Relaxed structures from a DFT study of a regular C-C bond near the interface of SiO2 on the polar faces of 4H-SiC (model 4)

They can include metastable forms and reference structures, such as a clean host or a free molecule. Learned potentials proposed many of the starting structures, and made any amorphous part.

A reaction's end (C92H10O63Si118), relaxed in r2SCAN:
283
Lattice="11.0972 0 0 -0.4268 11.089 0 -0.2095 -0.4619 25.8273" pbc="T T T"
C 8.887 4.115 0.648
C 10.214 9.211 0.553
C 1.647 0.389 0.708
C 9.739 1.119 0.717
C 6.715 1.914 0.686
C 0.765 3.325 0.709
C 7.178 9.961 0.684
C 4.182 10.661 0.74
C 3.77 2.57 0.827
C 5.922 4.712 0.81
C 2.947 5.529 0.776
C -0.043 6.274 0.758
C 8.046 7.028 0.79
C 5.072 7.732 0.823
C 2.184 8.556 0.761
Si 6.316 0.149 1.255
Si 0.352 1.603 1.341
Si 8.452 2.367 1.298
Si 10.596 4.564 1.341
Si 1.68 6.783 1.301
Si 9.77 7.516 1.306
Si 0.805 9.743 1.307
Si 8.921 10.455 1.257
Si 3.35 0.837 1.373
Si 2.481 3.812 1.353
Si 7.629 5.3 1.372
Si 4.645 6.002 1.361
Si 6.771 8.235 1.38
Si 5.446 3.052 1.514
Si 3.843 8.966 1.511
C 6.348 0.124 3.194
C 0.363 1.594 3.231
C 8.47 2.344 3.211
C 10.602 4.553 3.234
C 1.661 6.785 3.217
C 9.764 7.519 3.215
C 0.795 9.72 3.212
C 8.911 10.457 3.181
C 3.354 0.842 3.263
C 5.476 3.055 3.347
C 2.49 3.808 3.253
C 7.624 5.289 3.262
C 4.655 6.013 3.263
C 6.775 8.252 3.264
C 3.809 8.981 3.345
Si 9.749 1.099 3.838
Si -0.054 6.286 3.844
Si 10.183 9.234 3.846
Si 7.201 9.982 3.845
Si 1.641 0.357 3.863
Si 6.778 1.828 3.883
Si 3.758 2.569 3.908
Si 0.782 3.32 3.866
Si 8.902 4.057 3.871
Si 5.924 4.794 3.909
Si 2.931 5.537 3.862
Si 8.061 7.02 3.87
Si 5.084 7.738 3.912
Si 2.074 8.493 3.88
Si 4.227 10.722 3.892
C 9.747 1.098 5.739
C 2.926 5.537 5.749
C -0.062 6.278 5.739
C 10.179 9.237 5.74
C 7.196 9.98 5.745
C 1.641 0.359 5.752
C 6.775 1.832 5.772
C 3.771 2.572 5.781
C 0.782 3.315 5.752
C 8.901 4.051 5.759
C 5.921 4.794 5.783
C 8.051 7.015 5.759
C 5.071 7.749 5.784
C 2.067 8.496 5.761
C 4.219 10.718 5.774
Si 8.05 0.604 6.4
Si 5.065 1.346 6.41
Si 2.061 2.089 6.392
Si 10.176 2.818 6.393
Si 7.2 3.558 6.407
Si 4.205 4.302 6.389
Si 1.215 5.042 6.372
Si 9.329 5.778 6.383
Si 6.344 6.518 6.406
Si 3.353 7.26 6.389
Si 0.358 8.003 6.382
Si 8.471 8.745 6.38
Si 5.495 9.482 6.403
Si 2.503 10.223 6.389
Si 10.601 10.961 6.379
C -0.069 -0.122 8.274
C 8.044 0.604 8.299
C 5.064 1.341 8.305
C 2.063 2.097 8.278
C 10.174 2.816 8.298
C 7.199 3.558 8.305
C 4.207 4.295 8.27
C 1.213 5.04 8.259
C 9.321 5.776 8.276
C 6.329 6.517 8.291
C 3.35 7.258 8.276
C 0.355 8.003 8.276
C 8.464 8.743 8.276
C 5.49 9.482 8.304
C 2.501 10.223 8.281
Si 1.645 0.375 8.891
Si 9.743 1.091 8.935
Si 6.768 1.836 8.939
Si 3.776 2.575 8.898
Si 0.782 3.328 8.913
Si 8.907 4.055 8.932
Si 5.907 4.787 8.911
Si 2.925 5.522 8.88
Si -0.066 6.265 8.885
Si 8.033 7.01 8.892
Si 5.052 7.756 8.918
Si 2.072 8.492 8.891
Si 10.169 9.246 8.891
Si 7.197 9.974 8.935
Si 4.204 10.705 8.938
C 2.926 5.507 10.748
C 1.647 0.385 10.762
C 9.732 1.087 10.843
C 6.765 1.838 10.836
C 3.777 2.568 10.771
C 0.778 3.334 10.811
C 8.909 4.06 10.838
C 5.898 4.78 10.794
C -0.063 6.263 10.759
C 8.024 7.008 10.761
C 5.045 7.757 10.813
C 2.069 8.486 10.768
C 10.171 9.249 10.77
C 7.194 9.976 10.839
C 4.199 10.699 10.847
Si 9.749 7.506 11.329
Si 3.35 0.872 11.438
Si 0.35 1.601 11.408
Si 5.457 3.054 11.445
Si 2.509 3.781 11.415
Si 7.599 5.283 11.418
Si 4.613 6.02 11.398
Si 1.655 6.741 11.357
Si 6.763 8.248 11.433
Si 0.797 9.745 11.353
Si 6.338 0.116 11.484
Si 8.466 2.342 11.487
Si 10.614 4.576 11.493
Si 3.748 8.967 11.478
Si 8.9 10.439 11.512
C 9.742 7.503 13.147
C 1.689 6.686 13.202
C 0.834 9.788 13.193
C 0.327 1.605 13.267
C 2.618 3.661 13.318
C 7.56 5.272 13.303
C 4.591 6.022 13.271
C 6.769 8.242 13.326
C 6.332 0.12 13.389
C 3.379 1.019 13.365
C 8.441 2.358 13.409
C 5.299 3.009 13.36
C 3.724 8.964 13.446
C 10.64 4.599 13.504
C 8.905 10.408 13.539
C 3.763 2.575 13.784
Si 8.091 7.012 13.825
Si 1.635 0.404 13.858
Si 5.805 4.769 13.901
Si 2.925 5.451 13.884
Si -0.007 6.471 13.94
Si 5.079 7.702 13.932
Si 1.893 8.418 13.927
Si 10.338 9.098 13.94
Si 9.745 1.105 13.984
Si 6.71 1.863 14.02
Si 0.848 3.274 13.961
Si 8.854 4.109 14.027
Si 4.173 10.739 13.97
Si 7.123 9.937 14.071
H 3.754 2.58 14.875
C 0.372 8.01 15.155
O 8.429 6.98 15.436
O 1.386 0.384 15.508
O 5.649 4.897 15.531
O 2.814 5.41 15.52
O 5.363 7.502 15.548
O 9.972 1.219 15.625
O 6.895 1.949 15.649
O 0.86 2.985 15.608
O 4.22 10.592 15.61
O 8.609 4.351 15.656
O 6.759 9.881 15.704
Si 0.381 1.516 16.161
H 0.372 8.07 16.236
Si 8.456 5.749 16.497
Si 5.609 6.207 16.51
H 3.063 0.811 16.558
Si 5.436 10.22 16.625
O 3.478 1.626 16.857
H 2.763 2.237 17.057
Si 2.905 5.499 17.131
Si 6.737 1.87 17.256
O 7.042 6.027 17.3
O 9.784 5.759 17.408
O 1.447 6.098 17.538
O 4.305 6.279 17.477
O 6.182 0.398 17.565
O 0.517 1.457 17.746
O 5.693 3.003 17.709
O 4.88 9.196 17.776
O 3.222 4.121 17.933
O 8.074 1.943 18.199
Si -0.02 6.225 18.242
O -0.335 7.785 18.577
Si 4.522 3.481 18.706
Si 0.243 0.898 19.238
O 10.508 10.404 19.166
Si 4.591 9.637 19.324
O 3.946 -0.246 19.46
O 3.831 2.339 19.573
O 0.052 5.26 19.56
Si -0.005 8.969 19.63
O 10.136 1.806 19.842
Si 8.51 1.968 19.775
O 5.362 4.407 19.764
O 1.596 9.032 19.769
O 5.974 10.023 20.006
O 1.62 0.994 20.081
Si 3.239 1 20.192
O 2.258 6.491 20.233
O 4.041 8.389 20.209
O 7.899 3.379 20.342
Si 2.54 8.041 20.636
O 7.983 0.768 20.749
Si 1.097 5.472 20.762
Si 6.442 3.903 20.876
O 8.262 9.272 20.936
O -0.507 8.497 21.098
Si 7.082 10.353 21.091
O 1.824 4.17 21.4
O 5.823 2.597 21.603
O 8.595 6.75 21.734
O 3.654 1.072 21.772
Si 9.165 8.263 21.802
O 6.58 5.123 21.923
O 0.407 6.188 22.04
O 2.154 8.223 22.216
Si 4.582 2.16 22.52
O 6.564 10.075 22.606
Si 7.518 6.11 22.771
Si 2.456 4.377 22.899
O 3.795 3.511 22.952
Si 1.401 7.032 23.04
O 2.626 5.957 23.306
O 6.655 7.381 23.387
O 9.191 8.571 23.407
Si 6.259 8.949 23.737
O 5.211 1.54 23.889
O 8.274 5.189 23.915
O 7.659 2.558 24.048
O 4.651 9.03 23.951
O 2.976 -0.348 24.143
O 1.01 1.435 24.107
O 10.128 3.245 24.094
O 1.476 3.932 24.08
O -0.015 10.063 24.074
O 0.336 7.471 24.18
Si 10.379 8.684 24.517
Si 8.664 3.731 24.585
Si 1.481 0.005 24.68
Si 0.483 2.846 24.689
Si 6.277 2.279 24.86
Si 3.474 9.622 24.874
O 7.048 9.472 25.056
O 5.744 3.838 25.218
O 2.461 8.324 25.198
H 9.534 0.667 25.444
H 2.775 5.076 25.513
H -0.258 5.795 25.491
H 7.796 6.566 25.527
H 3.626 2.12 25.56
H 4.804 7.275 25.558

A reaction's end (C92H10O63Si118), relaxed in r2SCAN:
283
Lattice="11.0972 0 0 -0.4268 11.089 0 -0.2095 -0.4619 25.8273" pbc="T T T"
C 10.205 9.207 0.549
C 8.876 4.117 0.643
C 1.635 0.388 0.706
C 9.727 1.119 0.714
C 6.702 1.913 0.685
C 0.752 3.325 0.708
C 7.166 9.955 0.683
C 4.171 10.663 0.739
C 3.758 2.572 0.824
C 5.911 4.712 0.805
C 2.934 5.531 0.776
C -0.055 6.274 0.759
C 8.033 7.028 0.786
C 5.059 7.733 0.824
C 2.173 8.558 0.762
Si 6.306 0.148 1.252
Si 0.34 1.604 1.34
Si 8.44 2.369 1.296
Si 10.583 4.565 1.34
Si 1.668 6.785 1.303
Si 9.757 7.515 1.306
Si 0.794 9.743 1.309
Si 8.909 10.454 1.252
Si 3.338 0.839 1.373
Si 2.468 3.814 1.354
Si 7.616 5.301 1.369
Si 4.633 6.003 1.36
Si 6.759 8.234 1.384
Si 5.433 3.054 1.512
Si 3.831 8.97 1.513
C 6.335 0.129 3.192
C 0.349 1.598 3.23
C 8.455 2.349 3.208
C 10.588 4.557 3.233
C 1.648 6.791 3.218
C 9.749 7.523 3.214
C 0.781 9.726 3.212
C 8.897 10.46 3.176
C 3.341 0.847 3.263
C 5.462 3.061 3.346
C 2.476 3.813 3.254
C 7.608 5.294 3.259
C 4.641 6.018 3.263
C 6.761 8.256 3.266
C 3.796 8.988 3.347
Si 9.734 1.104 3.834
Si -0.068 6.292 3.844
Si 10.168 9.239 3.844
Si 7.187 9.986 3.844
Si 1.628 0.364 3.864
Si 6.764 1.834 3.884
Si 3.745 2.575 3.911
Si 0.768 3.324 3.867
Si 8.887 4.063 3.869
Si 5.909 4.799 3.91
Si 2.917 5.542 3.864
Si 8.045 7.024 3.872
Si 5.07 7.743 3.915
Si 2.061 8.5 3.881
Si 4.215 10.729 3.895
C 9.73 1.106 5.732
C -0.077 6.287 5.736
C 10.163 9.246 5.735
C 7.179 9.989 5.743
C 1.628 0.37 5.753
C 6.758 1.842 5.774
C 3.757 2.582 5.786
C 0.767 3.322 5.753
C 8.883 4.06 5.756
C 5.905 4.802 5.786
C 2.912 5.545 5.753
C 8.034 7.022 5.76
C 5.055 7.757 5.788
C 2.053 8.506 5.762
C 4.205 10.73 5.777
Si 8.033 0.614 6.4
Si 5.049 1.358 6.422
Si 2.049 2.1 6.399
Si 10.157 2.827 6.386
Si 7.183 3.568 6.41
Si 4.19 4.311 6.399
Si 1.199 5.052 6.372
Si 9.314 5.787 6.381
Si 6.326 6.525 6.412
Si 3.337 7.27 6.392
Si 0.344 8.014 6.38
Si 8.455 8.755 6.377
Si 5.479 9.492 6.407
Si 2.489 10.233 6.392
Si 10.586 10.971 6.373
C 11.011 -0.108 8.262
C 8.025 0.617 8.297
C 5.048 1.359 8.323
C 2.052 2.113 8.289
C 10.149 2.826 8.284
C 7.18 3.57 8.309
C 4.191 4.309 8.285
C 1.194 5.052 8.256
C 9.304 5.789 8.272
C 6.309 6.526 8.301
C 3.331 7.272 8.279
C 0.34 8.018 8.273
C 8.447 8.759 8.268
C 5.471 9.495 8.308
C 2.488 10.239 8.283
Si 1.625 0.387 8.886
Si 9.726 1.102 8.928
Si 3.765 2.594 8.933
Si 0.751 3.338 8.899
Si 8.888 4.067 8.928
Si 5.891 4.793 8.928
Si 2.903 5.538 8.883
Si -0.082 6.281 8.881
Si 8.018 7.028 8.884
Si 5.031 7.77 8.924
Si 2.056 8.51 8.895
Si 10.153 9.262 8.882
Si 7.18 9.988 8.935
Si 6.758 1.85 8.952
Si 4.189 10.721 8.951
C 1.623 0.398 10.747
C 8.011 7.036 10.747
C 9.718 1.096 10.828
C 3.763 2.598 10.835
C 0.728 3.344 10.779
C 8.886 4.079 10.832
C 5.886 4.788 10.828
C 2.898 5.527 10.751
C -0.08 6.287 10.754
C 5.021 7.773 10.82
C 2.054 8.512 10.774
C 10.154 9.271 10.756
C 7.176 9.992 10.836
C 6.764 1.854 10.851
C 4.186 10.725 10.864
Si 9.735 7.534 11.317
Si 3.311 0.881 11.445
Si 0.331 1.609 11.402
Si 2.43 3.809 11.398
Si 7.597 5.321 11.409
Si 4.59 6.033 11.403
Si 1.635 6.77 11.359
Si 6.743 8.266 11.425
Si 0.772 9.765 11.354
Si 6.336 0.142 11.504
Si 8.481 2.354 11.502
Si 5.474 3.051 11.503
Si 10.581 4.602 11.481
Si 3.73 8.999 11.495
Si 8.884 10.454 11.505
C 9.742 7.547 13.131
C 1.673 6.725 13.205
C 0.788 9.784 13.195
C 3.239 0.99 13.335
C 0.331 1.597 13.258
C 2.315 3.727 13.264
C 7.611 5.38 13.281
C 4.563 6.034 13.275
C 6.746 8.26 13.315
C 6.354 0.177 13.403
C 8.602 2.364 13.414
C 5.847 3.167 13.431
H 4.114 2.912 13.525
C 10.558 4.667 13.486
C 3.709 9.03 13.473
C 8.891 10.413 13.525
C 3.173 2.532 13.813
Si 8.112 7.081 13.816
Si 1.593 0.375 13.867
Si 5.924 4.937 13.892
Si 2.867 5.449 13.863
Si -0.028 6.508 13.93
Si 5.043 7.743 13.93
Si 1.872 8.45 13.94
Si 10.314 9.115 13.94
Si 4.59 -0.246 14.008
Si 9.811 1.08 13.998
Si 0.667 3.32 13.952
Si 8.84 4.157 14.012
Si 6.982 1.837 14.139
Si 7.111 9.949 14.052
O 5.35 2.364 14.715
H 3.104 2.533 14.897
C 0.346 8.03 15.164
O 8.432 7.032 15.436
O 1.508 0.467 15.524
H 5.357 2.994 15.47
O 5.681 4.955 15.527
O 2.831 5.379 15.496
O 5.325 7.533 15.548
O 10.078 1.1 15.633
O 0.743 3.043 15.597
O 8.561 4.399 15.64
O 7.464 1.744 15.741
O 6.758 9.828 15.679
O 4.257 10.702 15.653
Si 0.449 1.533 16.177
H 0.338 8.076 16.247
Si 8.451 5.795 16.489
Si 5.6 6.264 16.526
Si 5.466 10.194 16.62
Si 2.932 5.427 17.101
Si 6.966 1.741 17.267
O 7.04 6.09 17.304
O 5.732 2.811 17.437
O 9.781 5.759 17.4
O 1.466 5.972 17.549
O 4.287 6.276 17.481
O 6.332 0.309 17.6
O 0.543 1.487 17.77
O 3.367 4.014 17.781
O 4.909 9.153 17.76
Si -0.003 6.179 18.232
O 8.152 1.942 18.343
Si 4.652 3.351 18.536
O -0.269 7.751 18.552
O -0.525 10.377 19.149
Si 0.309 0.872 19.239
Si 4.633 9.564 19.318
O 3.978 -0.335 19.447
O 3.952 2.196 19.376
O 5.562 4.238 19.568
O 0.037 5.235 19.569
Si 0.038 8.934 19.614
O 1.636 8.992 19.775
O 10.226 1.744 19.942
Si 8.61 1.935 19.904
O 6.002 9.985 20.011
Si 3.31 0.95 20.137
O 1.697 0.966 20.059
O 2.264 6.444 20.236
O 4.08 8.314 20.202
O 8.035 3.357 20.474
Si 2.571 7.992 20.635
O 8.018 0.735 20.825
Si 6.523 3.866 20.836
Si 1.088 5.442 20.766
O 8.284 9.246 20.937
O -0.491 8.455 21.072
Si 7.1 10.314 21.108
O 1.814 4.136 21.401
O 5.855 2.595 21.57
O 3.712 1.086 21.711
O 8.594 6.724 21.717
O 6.554 5.138 21.831
Si 9.186 8.229 21.791
O 0.408 6.163 22.046
O 2.176 8.186 22.213
Si 4.618 2.165 22.492
O 6.563 10.04 22.611
Si 7.492 6.093 22.732
O 3.827 3.515 22.909
Si 2.467 4.349 22.892
Si 1.408 7.006 23.041
O 2.627 5.927 23.308
O 6.63 7.356 23.36
O 9.205 8.533 23.397
Si 6.243 8.919 23.738
O 5.221 1.54 23.868
O 8.224 5.166 23.882
O 4.636 9.024 23.951
O 2.968 -0.339 24.139
O 0.953 1.411 24.106
O 7.663 2.541 24.052
O 10.132 3.284 24.088
O 1.518 3.877 24.084
O -0.007 10.034 24.067
O 0.344 7.447 24.182
Si 10.383 8.66 24.515
Si 8.654 3.732 24.578
Si 1.465 -0.005 24.677
Si 0.472 2.839 24.689
Si 6.275 2.274 24.859
Si 3.462 9.627 24.873
O 7.039 9.432 25.056
O 5.737 3.833 25.212
O 2.448 8.33 25.199
H 9.523 0.669 25.441
H 2.761 5.078 25.513
H -0.269 5.794 25.492
H 7.781 6.569 25.522
H 3.613 2.123 25.558
H 4.79 7.277 25.559

A reaction's end (C92H10O63Si118), relaxed in HSE06:
283
Lattice="11.0972 0 0 -0.4268 11.089 0 -0.2095 -0.4619 25.8273" pbc="T T T"
C 10.215 9.209 0.566
C 1.645 0.389 0.73
C 9.737 1.12 0.733
C 6.71 1.916 0.701
C 0.763 3.327 0.726
C 8.885 4.119 0.665
C 7.176 9.96 0.682
C 3.769 2.57 0.846
C 5.922 4.711 0.821
C 2.945 5.53 0.794
C -0.042 6.278 0.777
C 8.046 7.028 0.809
C 5.069 7.732 0.843
C 2.186 8.559 0.773
C 4.181 10.661 0.762
Si 6.317 0.148 1.268
Si 8.45 2.369 1.311
Si 1.681 6.787 1.321
Si 9.77 7.517 1.324
Si 0.805 9.741 1.324
Si 8.919 10.454 1.266
Si 3.349 0.837 1.393
Si 0.35 1.605 1.358
Si 2.479 3.813 1.371
Si 10.594 4.567 1.356
Si 7.626 5.301 1.391
Si 4.645 6.001 1.377
Si 6.77 8.237 1.395
Si 5.445 3.053 1.532
Si 3.841 8.967 1.532
C 6.349 0.124 3.204
C 0.362 1.594 3.244
C 8.469 2.345 3.221
C 10.601 4.554 3.247
C 1.662 6.787 3.231
C 9.763 7.52 3.228
C 0.793 9.72 3.225
C 8.91 10.456 3.189
C 3.353 0.841 3.278
C 2.489 3.808 3.267
C 7.623 5.289 3.277
C 4.655 6.012 3.276
C 6.774 8.253 3.276
C 5.476 3.055 3.363
C 3.808 8.981 3.363
Si 9.747 1.099 3.845
Si 1.64 0.357 3.873
Si 6.779 1.828 3.893
Si 3.757 2.568 3.918
Si 0.781 3.32 3.876
Si 8.902 4.057 3.881
Si 5.923 4.793 3.92
Si 2.93 5.537 3.872
Si -0.054 6.287 3.854
Si 8.06 7.021 3.88
Si 5.084 7.737 3.922
Si 2.074 8.494 3.892
Si 10.182 9.235 3.856
Si 7.201 9.982 3.854
Si 4.228 10.722 3.902
C 9.747 1.097 5.744
C -0.062 6.278 5.745
C 10.178 9.238 5.746
C 1.641 0.359 5.759
C 6.776 1.831 5.779
C 3.771 2.571 5.789
C 0.781 3.315 5.758
C 8.902 4.05 5.766
C 5.922 4.793 5.791
C 2.926 5.537 5.756
C 8.051 7.014 5.766
C 5.071 7.748 5.792
C 2.067 8.496 5.77
C 7.196 9.98 5.751
C 4.22 10.719 5.781
Si 8.051 0.604 6.405
Si 5.066 1.346 6.415
Si 2.061 2.089 6.396
Si 10.177 2.817 6.397
Si 7.201 3.557 6.412
Si 4.206 4.301 6.393
Si 1.215 5.041 6.376
Si 9.329 5.777 6.386
Si 6.344 6.517 6.411
Si 3.353 7.26 6.393
Si 0.358 8.003 6.386
Si 8.471 8.744 6.384
Si 5.495 9.482 6.407
Si 2.504 10.223 6.393
Si 10.601 10.962 6.382
C -0.068 -0.121 8.274
C 8.045 0.604 8.3
C 5.065 1.34 8.306
C 2.063 2.097 8.279
C 10.175 2.815 8.299
C 7.2 3.557 8.306
C 4.208 4.294 8.271
C 1.214 5.039 8.259
C 9.321 5.774 8.275
C 6.329 6.515 8.292
C 3.351 7.256 8.277
C 0.355 8.002 8.276
C 8.464 8.742 8.276
C 5.491 9.481 8.305
C 2.502 10.223 8.281
Si 1.646 0.374 8.886
Si 9.743 1.09 8.934
Si 6.77 1.835 8.938
Si 3.777 2.574 8.895
Si 0.783 3.327 8.912
Si 8.908 4.054 8.93
Si 5.908 4.785 8.908
Si 2.926 5.52 8.877
Si -0.065 6.264 8.88
Si 8.034 7.009 8.887
Si 5.052 7.755 8.916
Si 2.073 8.492 8.887
Si 10.17 9.246 8.887
Si 7.198 9.973 8.933
Si 4.205 10.704 8.937
C 2.928 5.504 10.741
C 1.649 0.386 10.755
C 9.732 1.085 10.838
C 6.766 1.837 10.833
C 3.779 2.566 10.765
C 0.78 3.334 10.806
C 8.911 4.059 10.833
C 5.899 4.778 10.79
C -0.061 6.261 10.751
C 8.025 7.007 10.754
C 5.046 7.756 10.808
C 2.071 8.485 10.76
C 10.171 9.25 10.761
C 7.196 9.975 10.834
C 4.2 10.697 10.843
Si 1.657 6.739 11.344
Si 9.751 7.505 11.313
Si 0.798 9.745 11.339
Si 3.352 0.871 11.43
Si 0.352 1.6 11.397
Si 5.457 3.052 11.439
Si 2.511 3.779 11.408
Si 7.601 5.282 11.408
Si 4.614 6.018 11.389
Si 6.764 8.247 11.423
Si 6.34 0.115 11.478
Si 8.468 2.341 11.48
Si 10.616 4.576 11.488
Si 3.748 8.965 11.471
Si 8.901 10.437 11.507
C 9.744 7.502 13.127
C 1.693 6.681 13.186
C 0.837 9.79 13.176
C 0.327 1.603 13.253
C 2.627 3.651 13.309
C 7.562 5.27 13.29
C 4.592 6.021 13.258
C 6.77 8.241 13.313
C 6.335 0.119 13.379
C 3.384 1.025 13.353
C 8.443 2.358 13.399
C 5.293 3.005 13.351
C 3.721 8.961 13.435
C 10.646 4.602 13.489
C 8.908 10.403 13.525
Si 1.638 0.406 13.841
C 3.766 2.57 13.766
Si 8.094 7.01 13.806
Si 0.849 3.271 13.945
Si 5.807 4.767 13.883
Si 2.927 5.445 13.871
Si -0.005 6.473 13.916
Si 5.079 7.701 13.915
Si 1.892 8.415 13.903
Si 10.342 9.095 13.917
Si 9.747 1.101 13.967
Si 6.711 1.864 14.009
Si 8.859 4.112 14.011
Si 4.175 10.737 13.956
Si 7.124 9.934 14.058
H 3.755 2.571 14.855
C 0.375 8.01 15.126
O 8.442 6.981 15.414
O 1.386 0.382 15.488
O 5.656 4.901 15.511
O 2.815 5.406 15.506
O 5.368 7.502 15.527
O 9.975 1.208 15.605
O 6.903 1.948 15.637
O 0.851 2.978 15.589
O 8.622 4.36 15.637
O 4.224 10.587 15.593
O 6.756 9.875 15.688
Si 0.379 1.508 16.139
H 0.379 8.07 16.206
H 3.054 0.828 16.546
Si 8.466 5.756 16.477
Si 5.617 6.209 16.485
Si 5.436 10.216 16.61
O 3.47 1.647 16.821
H 2.762 2.259 17.03
Si 2.914 5.499 17.114
Si 6.742 1.864 17.243
O 7.05 6.034 17.272
O 9.791 5.768 17.392
O 4.312 6.282 17.45
O 6.193 0.391 17.545
O 1.456 6.092 17.527
O 0.511 1.445 17.725
O 5.693 2.99 17.693
O 4.874 9.208 17.77
O 3.24 4.129 17.922
O 8.066 1.937 18.199
Si -0.012 6.226 18.226
O -0.321 7.785 18.56
Si 4.532 3.477 18.692
Si 0.245 0.893 19.22
O 10.518 10.399 19.152
Si 4.587 9.64 19.32
O 3.95 -0.241 19.473
O 0.054 5.266 19.547
O 3.834 2.342 19.559
Si -0.006 8.965 19.619
O 5.382 4.397 19.744
O 10.132 1.787 19.827
Si 8.507 1.954 19.771
O 1.591 9.026 19.772
O 5.968 10.011 20.011
O 1.622 1 20.06
Si 3.239 1.011 20.189
O 2.255 6.487 20.236
O 4.032 8.388 20.195
O 7.905 3.366 20.342
Si 2.537 8.037 20.632
O 7.973 0.76 20.746
Si 1.087 5.476 20.757
Si 6.452 3.904 20.868
O 8.253 9.275 20.951
O 10.575 8.496 21.08
Si 7.07 10.348 21.099
O 1.798 4.173 21.405
O 5.823 2.612 21.604
O 3.649 1.099 21.769
O 8.593 6.758 21.751
Si 9.163 8.269 21.808
O 6.591 5.13 21.905
O 0.393 6.196 22.028
O 2.152 8.215 22.211
Si 4.58 2.183 22.518
O 6.549 10.067 22.613
Si 7.513 6.113 22.775
O 3.793 3.535 22.934
Si 2.44 4.376 22.898
Si 1.388 7.03 23.028
O 2.599 5.952 23.308
O 6.648 7.381 23.392
O 9.204 8.579 23.41
Si 6.249 8.945 23.747
O 5.203 1.574 23.893
O 8.255 5.188 23.924
O 4.644 9.03 23.976
O 0.985 1.425 24.133
O 7.658 2.562 24.074
O 10.126 3.262 24.116
O 1.485 3.908 24.087
O -0.007 10.059 24.096
O 2.974 -0.346 24.171
O 0.337 7.471 24.179
Si 10.384 8.681 24.526
Si 8.659 3.738 24.602
Si 1.478 0.004 24.704
Si 0.476 2.844 24.706
Si 6.272 2.289 24.877
Si 3.469 9.622 24.9
O 7.036 9.458 25.07
O 5.746 3.842 25.248
O 2.455 8.331 25.231
H 9.536 0.671 25.461
H 2.767 5.076 25.532
H -0.253 5.804 25.51
H 7.797 6.558 25.547
H 3.63 2.117 25.581
H 4.799 7.28 25.579
